Relaxed surfaces of ScLu3Ga2Sr9O18 (P-3c1)

Miller indices refer to the conventional cell with roughly a = 9.8 Å, c = 11.3 Å. A slab's termination, or an adsorbate's site, needn't be the most stable one. Unless it was free, the lattice is the bulk crystal's, which may come from another functional.

A (11-20) slab (12 Ga, 18 Lu, 108 O, 6 Sc and 54 Sr atoms), relaxed in r2SCAN:
198
Lattice="11.2561 0 0 0 17.0541 0 0 0 28.9045" pbc="T T F"
Sr 6.571 2.596 7.938
Sr 10.313 14.458 7.938
O 9.679 0.721 7.989
Sr 2.927 3.305 7.952
O 2.5 5.9 8.026
Sr 10.234 8.097 8.011
Sr 6.65 8.958 8.011
O 3.128 11.154 8.026
Sr 2.701 13.749 7.952
O 7.206 16.334 7.989
O 10.64 5.566 8.055
O 6.244 11.488 8.055
Sr 10.273 3.045 8.374
Sr 2.814 8.527 8.366
Sr 6.611 14.009 8.374
O 4.295 1.368 8.479
O 1.333 15.686 8.479
O 5.069 4.328 8.646
O 0.559 12.726 8.646
O 8.107 7.086 8.669
O 8.778 9.969 8.669
O 1.415 1.712 8.922
O 8.127 4.164 8.865
O 5.018 7.306 8.891
O 0.61 9.748 8.891
O 8.757 12.89 8.865
O 4.213 15.342 8.922
Lu 0.012 0.15 9.313
Lu 5.616 16.905 9.313
Sc 2.814 0 9.443
Sc 8.442 0 9.443
Lu 6.567 5.725 9.447
Lu 10.317 11.329 9.447
Ga 9.352 5.663 9.526
Ga 3.783 5.786 9.492
Ga 1.845 11.268 9.492
Ga 7.532 11.391 9.526
Lu 0.96 5.71 9.571
Lu 4.668 11.344 9.571
O 6.997 1.486 9.992
O 9.887 15.568 9.992
O 2.541 4.256 10.232
O 3.087 12.798 10.232
O 10.629 7.17 10.276
O 6.255 9.885 10.276
O 10.653 4.352 10.515
O 2.513 7.061 10.469
O 3.115 9.993 10.469
O 6.231 12.702 10.515
O 9.975 1.311 10.666
O 6.909 15.743 10.666
Sr 4.645 2.828 10.893
Sr 8.442 8.527 10.937
Sr 0.983 14.226 10.893
O 4.226 0.205 11.03
O 1.402 16.849 11.03
O 5.035 5.603 11.088
O 8.125 5.773 11.083
O 8.759 11.281 11.083
O 0.593 11.451 11.088
Sr 8.431 3.061 11.342
Sr 4.662 8.24 11.335
Sr 0.966 8.814 11.335
Sr 8.453 13.993 11.342
Sr 0.985 2.584 11.374
Sr 4.643 14.47 11.374
Sr 6.599 0.231 12.643
Sr 10.276 5.88 12.631
Sr 6.608 11.174 12.631
Sr 10.285 16.823 12.643
Sr 2.815 5.42 12.656
Sr 2.813 11.634 12.656
O 6.222 2.947 12.824
O 10.662 14.107 12.824
O 3.129 2.693 12.858
O 7.039 8.181 12.858
O 9.845 8.873 12.858
O 2.499 14.361 12.858
Sr 2.814 0 13.06
Sr 6.614 5.617 13.07
Sr 10.27 11.437 13.07
O 1.38 7.26 13.369
O 4.248 9.794 13.369
O 8.733 1.51 13.551
O 0.613 4.152 13.557
O 5.015 12.902 13.557
O 8.151 15.544 13.551
O 8.741 4.259 13.75
O 8.143 12.795 13.75
O 0.61 1.371 13.762
O 5.018 15.683 13.762
O 4.227 6.971 13.897
O 1.401 10.083 13.897
Ga 7.497 2.813 14.445
Lu 10.308 2.819 14.449
Sc 2.814 8.527 14.436
Lu 6.576 14.235 14.449
Ga 9.387 14.241 14.445
Ga 1.869 2.813 14.46
Lu 4.68 2.819 14.455
Lu 0 8.527 14.452
Lu 5.628 8.527 14.452
Sc 8.442 8.527 14.469
Lu 0.948 14.235 14.455
Ga 3.759 14.241 14.46
O 9.855 6.971 15.007
O 7.029 10.083 15.007
O 6.238 1.371 15.143
O 10.646 15.683 15.143
O 3.113 4.259 15.155
O 2.515 12.795 15.155
O 6.241 4.152 15.347
O 10.643 12.902 15.347
O 3.105 1.51 15.353
O 2.523 15.544 15.353
O 7.008 7.26 15.536
O 9.876 9.794 15.536
Sr 8.442 0 15.845
Sr 0.986 5.617 15.834
Sr 4.642 11.437 15.834
O 8.757 2.693 16.047
O 1.411 8.181 16.046
O 4.217 8.873 16.046
O 8.127 14.361 16.047
O 0.594 2.947 16.081
O 5.034 14.107 16.081
Sr 8.443 5.42 16.249
Sr 8.441 11.634 16.249
Sr 0.971 0.231 16.261
Sr 4.648 5.88 16.273
Sr 0.98 11.174 16.273
Sr 4.657 16.823 16.261
Sr 6.613 2.584 17.53
Sr 10.271 14.47 17.53
Sr 2.803 3.061 17.563
Sr 10.29 8.24 17.569
Sr 6.594 8.814 17.569
Sr 2.825 13.993 17.563
O 10.663 5.603 17.817
O 2.497 5.773 17.822
O 3.131 11.281 17.822
O 6.221 11.451 17.817
O 9.854 0.205 17.874
O 7.03 16.849 17.874
Sr 10.273 2.828 18.012
Sr 2.814 8.527 17.967
Sr 6.611 14.226 18.012
O 4.347 1.311 18.239
O 1.281 15.743 18.239
O 5.025 4.352 18.39
O 8.141 7.061 18.436
O 8.743 9.993 18.436
O 0.603 12.702 18.39
O 5.001 7.17 18.628
O 0.627 9.885 18.628
O 8.169 4.256 18.672
O 8.715 12.798 18.672
O 1.369 1.486 18.912
O 4.259 15.568 18.912
Lu 6.588 5.71 19.334
Lu 10.296 11.344 19.334
Ga 3.724 5.663 19.378
Ga 9.411 5.786 19.413
Ga 7.473 11.268 19.413
Ga 1.904 11.391 19.378
Sc 2.814 0 19.461
Sc 8.442 0 19.461
Lu 0.939 5.725 19.457
Lu 4.689 11.329 19.457
Lu 5.64 0.15 19.591
Lu 11.244 16.905 19.591
O 7.043 1.712 19.983
O 2.499 4.164 20.04
O 10.646 7.306 20.014
O 6.238 9.748 20.014
O 3.129 12.89 20.04
O 9.841 15.342 19.983
O 2.479 7.086 20.235
O 3.149 9.969 20.235
O 10.697 4.328 20.259
O 6.187 12.726 20.259
O 9.923 1.368 20.425
O 6.961 15.686 20.425
Sr 4.645 3.045 20.531
Sr 8.442 8.527 20.538
Sr 0.983 14.009 20.531
O 5.012 5.566 20.849
O 0.616 11.488 20.849
O 4.051 0.721 20.915
O 8.128 5.9 20.879
Sr 4.606 8.097 20.893
Sr 1.022 8.958 20.893
O 8.756 11.154 20.879
O 1.577 16.334 20.915
Sr 0.943 2.596 20.967
Sr 8.555 3.305 20.952
Sr 8.329 13.749 20.952
Sr 4.685 14.458 20.967

A (01-11) slab (8 Ga, 12 Lu, 72 O, 4 Sc and 36 Sr atoms), relaxed in r2SCAN with the first 55 atoms held:
132
Lattice="9.8462 0 0 -4.9231 14.1213 0 0 0 29.7278" pbc="T T F"
O 6.531 2.273 12.01
Ga 0 6.434 12.256
O 3.302 10.555 12.296
Sr 3.135 5.522 12.627
O -0.688 8.324 12.655
O -0.89 13.029 12.729
Lu 4.923 0.953 12.841
Sr 8.491 0.962 12.9
O 4.003 2.993 12.959
O 4.392 7.576 12.993
Sr -1.739 10.586 13.019
O -1.592 5.507 13.094
Lu 4.923 9.635 13.396
O 1.592 13.763 13.699
O 0.92 2.156 13.833
Sr 1.739 8.684 13.773
O 5.455 11.694 13.799
Sr 6.278 4.187 13.892
Lu 0 4.196 13.951
O 0.89 6.242 14.063
O 0.688 10.946 14.138
Sr -3.135 13.748 14.165
O 6.544 8.715 14.497
Ga 0 12.837 14.537
O 8.238 2.876 14.783
O 4.221 0.573 14.928
Sr 3.094 12.003 14.89
O 3.834 5.513 14.96
Sr -1.348 7.392 15.095
Sc 4.923 7.392 15.095
O 3.834 9.271 15.231
O 9.144 0.09 15.263
Sr 3.094 2.781 15.301
O -1.608 11.908 15.408
Ga 0 1.947 15.654
O 6.544 6.069 15.694
Sr 6.711 1.036 16.026
O 0.688 3.838 16.053
O 0.89 8.543 16.128
Lu 0 10.589 16.24
Sr -3.568 10.597 16.299
O 5.455 3.09 16.392
Sr 1.739 6.1 16.418
O 0.92 12.628 16.358
O 1.592 1.021 16.492
Lu 4.923 5.149 16.795
O -1.592 9.277 17.097
Sr 8.107 4.198 17.172
O 4.392 7.208 17.198
O 4.003 11.791 17.232
Sr -1.355 13.822 17.291
Lu 4.923 13.831 17.35
O 8.956 1.755 17.462
O -0.688 6.46 17.536
Sr 3.135 9.262 17.564
O 1.236 3.566 7.954
O 8.632 0.38 8.103
Sc 0.126 2.062 8.31
Sr 3.421 2.57 8.471
O -0.87 9.427 8.511
Sr 2.841 12.067 8.545
O 0.459 12.669 8.944
O 1.684 0.929 8.957
O 3.312 6.608 8.984
Ga 0.054 10.884 9.081
O 5.84 3.46 9.282
Sr -3.148 9.748 9.29
Sr 1.391 5.466 9.474
Lu 5.026 5.653 9.489
O 5.159 11.795 9.51
Sr 6.752 1.12 9.661
O 1.686 10.101 9.65
O 5.857 7.562 9.803
Lu 4.951 13.918 9.804
O -0.608 2.118 10.195
O 3.328 4.044 10.34
Sr 3.502 8.547 10.426
Sr -1.658 13.264 10.382
O -0.864 6.573 10.464
Lu -0.042 8.579 10.511
O 4.297 1.299 10.688
Sr 8.037 4.238 10.823
O -0.83 10.775 10.784
O 3.163 13.283 10.886
Ga 4.92 3.248 11.14
O 1.583 7.41 11.412
Sr 1.764 2.368 11.501
O 5.611 5.067 11.546
O 6.066 10.075 11.583
Sc 4.901 11.796 11.681
O -3.902 13.698 11.704
Sr 1.349 11.86 11.803
O 0.684 4.541 11.861
Sr 6.75 7.287 12.018
O 3.297 4.229 17.862
Ga -0.006 8.375 17.926
O -3.329 12.489 18.124
Sr 6.738 7.55 18.271
O 0.746 10.219 18.262
Sr 1.392 2.92 18.419
O 6.038 1.087 18.617
Sc 4.926 2.909 18.638
O 6.074 4.738 18.611
O 5.576 9.702 18.602
Sr 1.85 12.407 18.676
O 1.589 7.41 18.757
O 3.292 1.567 19.116
Ga 4.9 11.559 19.102
O -0.808 4.033 19.362
Sr -1.851 10.75 19.405
O 4.208 13.572 19.414
O -0.437 12.744 19.597
Sr 8.151 1.658 19.708
Lu -0.043 6.223 19.676
O -0.835 8.252 19.722
Sr 3.492 6.277 19.775
O 3.323 10.672 19.802
Lu 4.61 0.535 20.389
O 5.772 7.269 20.431
O 1.646 4.742 20.508
Sr 1.417 9.355 20.571
O 5.194 2.915 20.713
Lu 4.921 9.231 20.708
O -3.905 11.296 20.783
Sr 6.639 5.069 20.921
Sr -3.67 13.723 21.022
Ga 0.033 3.926 21.092
O 0.418 2.15 21.226
O 3.21 8.187 21.233
O -0.916 5.372 21.647
Sr 2.893 2.843 21.697
O 3.225 0.584 21.915

A (10-10) slab (8 Ga, 12 Lu, 72 O, 4 Sc and 36 Sr atoms), relaxed in r2SCAN:
132
Lattice="9.8462 0 0 0 11.2561 0 0 0 32.4784" pbc="T T F"
O 9.093 8.118 7.645
O 5.317 2.627 8.038
O 1.179 10.983 7.979
O 8.765 5.028 8.233
Ga 0.173 9.473 8.375
Sr 3.16 2.92 8.841
Sr 6.423 0.904 9.044
Sr 6.629 4.261 8.986
Sr 7.06 8.484 8.994
Lu 9.808 6.672 9.072
O 8.391 10.554 9.066
O 1.591 5.145 9.163
O 1.606 8.327 9.212
Lu 0.01 0.856 9.336
Sr 3.371 6.629 9.283
O 8.333 2.452 9.404
Ga 9.696 3.914 9.421
Sr 2.891 10.39 9.618
O 1.034 2.587 10.207
O 5.325 9.858 10.161
O 4.324 4.234 10.396
O 5.73 6.99 10.409
O 8.844 7.939 10.575
O 3.782 1.347 10.679
O 0.721 10.876 10.899
O 9.258 4.913 10.965
O 6.525 1.377 11.591
O 3.232 6.962 11.69
Sr 8.262 10.221 11.722
Sr 1.751 4.69 11.753
Sc 4.894 2.781 11.924
Lu 4.979 5.584 11.9
Sc 4.888 8.405 11.863
Lu 4.972 11.217 11.891
Sr 1.264 8.448 11.961
Sr 8.459 2.791 12.052
O 3.334 9.791 12.213
O 6.498 4.155 12.338
Sr 8.136 6.517 12.318
Sr 1.819 1.111 12.357
O 6.067 9.783 13.031
O 3.847 4.202 13.178
O 5.526 7.033 13.391
O 9.106 0.621 13.46
O 4.363 1.329 13.47
O 0.881 3.124 13.533
O 0.723 6.265 13.463
O 8.984 8.748 13.565
Sr 3.114 6.629 14.542
Sr 6.755 0.988 14.577
O 8.254 3.128 14.757
O 1.619 8.76 14.751
Sr 3.564 10.265 14.841
Ga 9.835 1.879 14.858
Sr 6.279 4.63 14.864
Lu 0.007 4.695 14.868
Ga 0.039 7.515 14.881
Lu 0.02 10.32 14.873
O 1.619 0.623 14.966
O 8.245 6.238 15.012
Sr 6.738 8.446 15.002
Sr 3.154 2.82 15.063
O 8.951 0.611 16.217
O 5.622 2.504 16.187
O 0.927 6.241 16.231
O 4.273 8.129 16.156
O 5.85 10.644 16.248
O 0.699 3.124 16.292
O 4.028 5.017 16.261
O 9.196 8.755 16.322
Sr 8.077 2.808 17.416
O 6.542 5.005 17.513
Sr 1.815 8.438 17.477
O 3.322 10.646 17.467
Lu 4.93 0.934 17.611
Sr 1.356 0.998 17.615
Ga 4.912 3.749 17.62
Lu 4.943 6.564 17.606
Sr 8.487 6.619 17.638
Ga 4.962 9.369 17.597
O 3.331 2.5 17.721
O 6.542 8.124 17.728
Sr 1.832 4.64 17.901
Sr 8.038 10.255 17.936
O 5.804 2.505 18.946
O 4.061 8.136 18.913
O 9.286 4.299 19.009
O 4.183 5.007 19.019
O 5.646 10.619 19.015
O 0.602 9.852 19.087
O 8.77 1.426 19.3
O 1.144 7.102 19.448
O 1.575 1.473 20.141
Sr 6.742 4.517 20.121
Sr 3.213 10.367 20.161
O 8.258 7.093 20.265
Sr 3.535 2.837 20.426
Sr 6.187 8.436 20.518
Lu 0.056 0.044 20.578
Sc 9.817 2.847 20.555
Lu 0.049 5.667 20.588
Sc 9.811 8.479 20.616
Sr 6.674 0.938 20.726
Sr 3.339 6.663 20.756
O 8.155 9.922 20.788
O 1.602 4.251 20.888
O 4.335 0.715 21.514
O 5.644 6.008 21.58
O 8.705 4.281 21.8
O 3.921 8.946 21.903
O 9.248 1.394 22.082
O 0.807 9.894 22.07
O 5.957 3.041 22.272
O 0.402 7.027 22.318
Sr 7.814 6.494 22.86
Ga 4.773 1.714 23.057
O 3.41 3.176 23.074
Lu 4.933 4.772 23.143
Sr 8.294 10.255 23.195
O 6.514 0.483 23.316
O 6.529 8.557 23.267
Sr 1.5 4.724 23.435
O 3.468 6.33 23.413
Lu 4.885 10.212 23.406
Sr 1.705 1.367 23.493
Sr 2.137 8.4 23.485
Sr 8.083 2.708 23.638
Ga 5.096 7.411 24.103
O 3.841 0.6 24.245
O 0.394 3.002 24.44
O 6.102 5.901 24.499
O 4.17 8.766 24.834

A (10-11) slab (8 Ga, 12 Lu, 72 O, 4 Sc and 36 Sr atoms), relaxed in r2SCAN with the first 53 atoms held:
132
Lattice="9.8462 0 0 4.9231 14.1213 0 0 0 29.2197" pbc="T T F"
O 3.834 6.445 12.058
O 8.926 1.782 12.196
O 8.956 11.235 12.224
O 13.149 9.618 12.499
O 8.254 4.65 12.569
Sr 12.94 13.592 12.626
O 8.238 14.117 12.577
Sr 3.135 4.197 12.681
Sr 8.107 8.93 12.725
O 5.455 12.626 13.219
O 5.625 3.265 13.424
O 10.534 7.95 13.375
Sr 1.355 1.208 13.598
Lu 4.923 1.153 13.623
Sr 6.278 5.776 13.624
Lu 9.846 5.83 13.599
Sc 4.923 10.552 13.611
Sr 11.194 10.552 13.611
O 10.548 3.719 13.798
O 10.534 13.154 13.847
O 5.455 8.479 14.003
Sr 8.059 2.787 14.541
Sr 8.107 12.175 14.497
O 8.238 6.988 14.645
Sr 3.094 7.512 14.596
O 3.331 2.334 14.653
O 13.149 11.487 14.723
O 4.003 5.201 15.026
O 8.956 9.87 14.998
O 8.757 0.539 15.164
Ga 4.923 3.391 15.318
Ga 9.846 8.078 15.303
Lu 4.923 12.795 15.31
O 6.012 10.931 15.457
O 5.813 1.599 15.622
O 10.766 6.269 15.595
O 6.544 14.104 15.898
Sr 1.829 3.957 16.024
O 6.531 4.481 15.976
O 11.439 9.136 15.968
Sr 6.711 8.683 16.079
Sr 11.585 13.416 16.124
O 9.315 2.991 16.618
O 4.221 7.751 16.822
O 9.158 12.436 16.773
Sr 3.575 0.917 17.01
Sc 9.846 0.917 17.01
Lu 4.923 5.64 17.021
Sr 8.491 5.694 16.997
Lu 9.846 10.316 16.998
Sr 13.414 10.262 17.022
O 4.235 3.519 17.246
O 9.144 8.205 17.197
Sr 7.981 2.831 7.855
Sr 2.821 7.736 7.909
Sr 7.806 12.754 8.019
O 8.166 7.65 8.136
O 8.961 0.78 8.209
O 12.723 12.175 8.213
O 3.691 5.572 8.335
O 5.821 1.929 8.432
Lu 4.875 3.803 8.449
O 8.562 10.635 8.549
Ga 14.275 13.054 8.546
O 5.746 11.75 8.628
Ga 9.701 8.32 8.794
O 10.767 6.727 8.915
O 6.476 4.798 9.112
Sr 6.715 9.291 9.072
O 11.275 9.419 9.122
O 1.848 0.425 9.274
Sr 11.509 13.849 9.339
Sr 1.668 4.532 9.519
O 4.322 8.086 9.723
O 9.201 3.411 9.792
O 9.228 13.008 10.027
Lu 9.978 1.289 10.128
Sr 8.402 5.998 10.067
Sr 13.266 10.769 10.094
Sc 4.868 6.078 10.175
Lu 9.816 10.786 10.179
O 4.212 3.865 10.41
Sr 3.637 1.307 10.456
O 14.114 13.394 10.477
O 9.174 8.644 10.626
Sr 6.67 12.436 11.144
O 6.435 6.875 11.217
Sr 11.534 7.712 11.216
O 1.601 2.575 11.31
Sr 6.79 3.032 11.264
O 11.444 11.973 11.269
O 10.719 5.375 11.603
O 5.886 0.763 11.652
O 6.009 10.147 11.658
Lu 4.931 8.327 11.887
Ga 9.848 3.538 11.979
Ga 9.864 12.982 11.954
O 14.246 12.897 17.352
Sr 6.572 2.534 17.924
Sr 11.652 7.296 17.922
O 11.425 11.505 17.894
O 6.573 6.828 17.972
Sr 6.816 11.993 18.028
O 1.621 1.953 18.126
O 5.79 9.697 18.327
O 5.862 0.187 18.369
O 10.628 5.226 18.44
Ga 5.127 7.758 18.747
Ga 9.886 12.467 18.715
O 8.995 1.118 18.934
Lu 9.682 3.252 18.899
O 7.821 4.191 18.956
O 4.095 6.087 19.004
O 8.978 10.72 18.999
O 8.285 13.788 19.341
Sr 3.086 3.824 19.445
Sr 13.024 12.912 19.393
Sr 8.169 8.278 19.498
O 13.141 10.239 19.751
O 10.664 7.77 20.055
Sr 1.243 0.535 20.181
Lu 5.034 0.539 20.25
O 5.052 2.615 20.203
O 5.548 12.298 20.203
Lu 5.195 10.197 20.302
Sr 6.407 5.327 20.404
Sc 10.187 5.817 20.456
O 5.744 8.09 20.487
Sr 10.979 10.149 20.491
O 10.743 12.653 20.529
O 10.769 3.793 20.711
O 8.428 6.308 20.916
